Relaxed structures: Fm-3m Al(110) on Im-3m Ta(110)

4 cells of Al(110) on 6 of Ta(110), with [1-10] along [1-1-1]; the film is strained by +1.4% and +1.4% in the plane and −0.9% along its normal. The learned potential PET-MAD placed the film on the substrate, for up to three pairs of terminations. DFT then relaxed up to 6 Å on each side of the interface, with the rest of the substrate held and the rest of the film rigid, and the same atoms of each slab alone.

The interface (Al36Ta30), relaxed in r2SCAN+rVV10:
66
Lattice="-5.7054 0 0 0 -8.0687 0 0 0 35.84" pbc="T T F"
Ta -3.803 -5.382 6.728
Ta -0.95 -5.382 6.728
Ta -4.754 -2.692 6.728
Ta -1.901 -2.692 6.728
Ta -5.705 -0.003 6.728
Ta -2.852 -0.003 6.728
Ta -4.754 -6.725 8.933
Ta -1.901 -6.725 8.933
Ta -2.852 -4.035 8.933
Ta 0 -4.035 8.933
Ta -3.803 -1.346 8.933
Ta -0.951 -1.346 8.933
Ta -3.804 -5.379 11.298
Ta -0.951 -5.379 11.298
Ta -4.755 -2.69 11.298
Ta -1.902 -2.69 11.298
Ta -2.853 0 11.298
Ta 0 0 11.298
Ta -4.736 -6.735 13.62
Ta -1.883 -6.735 13.62
Ta -2.853 -4.058 13.603
Ta 0 -4.058 13.603
Ta -3.793 -1.357 13.585
Ta -0.94 -1.357 13.585
Ta -4.779 -2.735 15.848
Ta -1.926 -2.735 15.848
Ta -2.865 -0.042 15.896
Ta -0.012 -0.042 15.896
Ta -3.671 -5.398 15.998
Ta -0.818 -5.398 15.998
Al -3.716 -1.598 18.047
Al -0.864 -1.598 18.047
Al -4.669 -6.916 18.088
Al -1.816 -6.916 18.088
Al -5.078 -4.069 18.198
Al -2.225 -4.069 18.198
Al -3.462 -5.503 20.079
Al -0.61 -5.503 20.079
Al -3.187 -0.091 20.164
Al -0.334 -0.091 20.164
Al -3.34 -2.812 20.717
Al -0.488 -2.812 20.717
Al -4.771 -4.822 22.335
Al -1.918 -4.822 22.335
Al -4.719 -0.873 22.353
Al -1.867 -0.873 22.353
Al -3.314 -6.879 23.773
Al -0.461 -6.879 23.773
Al -3.314 -2.845 23.773
Al -0.461 -2.845 23.773
Al -4.74 -4.864 25.196
Al -1.888 -4.864 25.196
Al -4.74 -0.83 25.196
Al -1.888 -0.83 25.196
Al -3.314 -6.881 26.547
Al -0.461 -6.881 26.547
Al -3.314 -2.846 26.547
Al -0.461 -2.846 26.547
Al -4.743 -4.863 28.013
Al -1.89 -4.863 28.013
Al -4.743 -0.829 28.013
Al -1.89 -0.829 28.013
Al -3.316 -6.882 29.295
Al -0.463 -6.882 29.295
Al -3.316 -2.848 29.295
Al -0.463 -2.848 29.295

The strained slab of Fm-3m Al(110) alone (Al36), relaxed in r2SCAN+rVV10:
36
Lattice="-5.7054 0 0 0 -8.0687 0 0 0 25.6" pbc="T T F"
Al -3.333 -6.987 7.139
Al -0.481 -6.987 7.139
Al -3.333 -2.952 7.139
Al -0.481 -2.952 7.139
Al -4.76 -4.97 8.419
Al -1.907 -4.97 8.419
Al -4.76 -0.935 8.419
Al -1.907 -0.935 8.419
Al -3.334 -6.987 9.91
Al -0.481 -6.987 9.91
Al -3.334 -2.952 9.91
Al -0.481 -2.952 9.91
Al -4.761 -4.969 11.302
Al -1.908 -4.969 11.302
Al -4.761 -0.935 11.302
Al -1.908 -0.935 11.302
Al -3.335 -6.986 12.793
Al -0.482 -6.986 12.793
Al -3.335 -2.952 12.793
Al -0.482 -2.952 12.793
Al -4.761 -4.971 14.215
Al -1.908 -4.971 14.215
Al -4.761 -0.936 14.215
Al -1.908 -0.936 14.215
Al -3.335 -6.987 15.566
Al -0.482 -6.987 15.566
Al -3.335 -2.953 15.566
Al -0.482 -2.953 15.566
Al -4.764 -4.97 17.032
Al -1.911 -4.97 17.032
Al -4.764 -0.935 17.032
Al -1.911 -0.935 17.032
Al -3.337 -6.989 18.314
Al -0.484 -6.989 18.314
Al -3.337 -2.955 18.314
Al -0.484 -2.955 18.314
